Relaxed structures: Pm-3m AuZn(111) on I4/mmm WSi2(110)

1 cell of AuZn(111) on 1 of WSi2(110), with [1-10] along [1-11]; the film is strained by +2.0% and +1.4% in the plane and −0.9% along its normal. The learned potential PET-MAD placed the film on the substrate, for up to three pairs of terminations. DFT then relaxed up to 6 Å on each side of the interface, with the rest of the substrate held and the rest of the film rigid, and the same atoms of each slab alone.

The interface (7 Au, 12 Si, 6 W and 7 Zn atoms), relaxed in r2SCAN+rVV10:
32
Lattice="4.508 0 0 -2.2313 3.917 0 0 0 38.4" pbc="T T F"
Si 3.411 0.643 6.935
Si -1.134 3.282 6.935
W 1.142 1.959 7.094
Si 2.262 1.307 9.219
Si 0.017 2.612 9.217
W 0.001 0.002 9.292
Si 3.393 0.648 11.496
W 1.138 1.959 11.496
Si -1.117 3.269 11.496
Si 2.251 1.311 13.758
Si 0.025 2.605 13.758
W 2.276 3.917 13.758
Si 3.399 0.643 16.024
W 1.138 1.957 16.012
Si -1.122 3.271 16.041
W -2.225 3.911 18.237
Si 2.299 1.284 18.258
Si -0.032 2.637 18.281
Au 1.106 1.965 20.34
Zn -1.177 3.3 20.892
Au 3.338 0.717 21.787
Zn 1.226 2.085 22.872
Au -1.02 3.423 23.645
Zn 3.489 0.811 24.559
Au 1.247 2.107 25.424
Zn -1 3.413 26.322
Au 3.474 0.8 27.333
Zn 1.225 2.108 28.17
Au -1.026 3.412 28.858
Zn 3.47 0.817 30.264
Au 1.219 2.125 30.908
Zn -1.032 3.435 31.468

The strained slab of Pm-3m AuZn(111) alone (7 Au and 7 Zn atoms), relaxed in r2SCAN+rVV10:
14
Lattice="4.508 0 0 -2.2313 3.917 0 0 0 25.6" pbc="T T F"
Au 1.533 2.042 7.292
Zn -0.738 3.36 7.697
Au 3.724 0.757 8.541
Zn 1.279 2.128 9.781
Au -1.002 3.439 10.51
Zn 3.487 0.824 11.38
Au 1.229 2.128 12.305
Zn -1.017 3.434 13.203
Au 3.457 0.822 14.214
Zn 1.208 2.13 15.051
Au -1.044 3.434 15.74
Zn 3.453 0.839 17.145
Au 1.202 2.146 17.789
Zn -1.05 3.456 18.349

The interface (7 Au, 12 Si, 6 W and 7 Zn atoms), relaxed in r2SCAN+rVV10:
32
Lattice="4.508 0 0 -2.2313 3.917 0 0 0 38.4" pbc="T T F"
Si 3.411 0.643 6.948
Si -1.134 3.282 6.948
W 1.142 1.959 7.107
Si 2.262 1.307 9.231
Si 0.017 2.612 9.23
W 0.001 0.002 9.305
Si 3.393 0.648 11.509
W 1.138 1.959 11.509
Si -1.117 3.269 11.509
Si 2.255 1.309 13.774
Si 0.025 2.605 13.774
W -2.23 3.916 13.771
Si 3.398 0.645 16.045
W 1.145 1.956 16.025
Si -1.111 3.265 16.064
Si 2.29 1.282 18.269
Si -0.005 2.612 18.325
W -2.212 3.898 18.252
Zn 1.174 2.071 20.348
Au -1.191 3.444 20.968
Zn 3.281 0.838 21.582
Au 0.644 2.36 22.888
Zn -1.617 3.677 23.636
Au 2.828 1.096 24.539
Zn 0.613 2.386 25.448
Au -1.634 3.692 26.346
Zn 2.847 1.084 27.307
Au 0.593 2.387 28.183
Zn -1.662 3.698 28.901
Au 2.84 1.09 30.104
Zn 0.599 2.398 31.013
Au -1.649 3.703 31.416

The strained slab of Pm-3m AuZn(111) alone (7 Au and 7 Zn atoms), relaxed in r2SCAN+rVV10:
14
Lattice="4.508 0 0 -2.2313 3.917 0 0 0 24" pbc="T T F"
Zn -0.482 1.449 6.725
Zn 1.883 2.8 6.667
Au 1.814 0.174 6.966
Au 0.781 2.174 8.962
Zn -1.466 3.499 9.548
Au 3.019 0.928 10.468
Zn 0.776 2.286 11.451
Au -1.471 3.591 12.349
Zn 3.01 0.983 13.31
Au 0.756 2.286 14.186
Zn -1.498 3.597 14.904
Au 3.003 0.989 16.107
Zn 0.762 2.297 17.016
Au -1.486 3.602 17.419
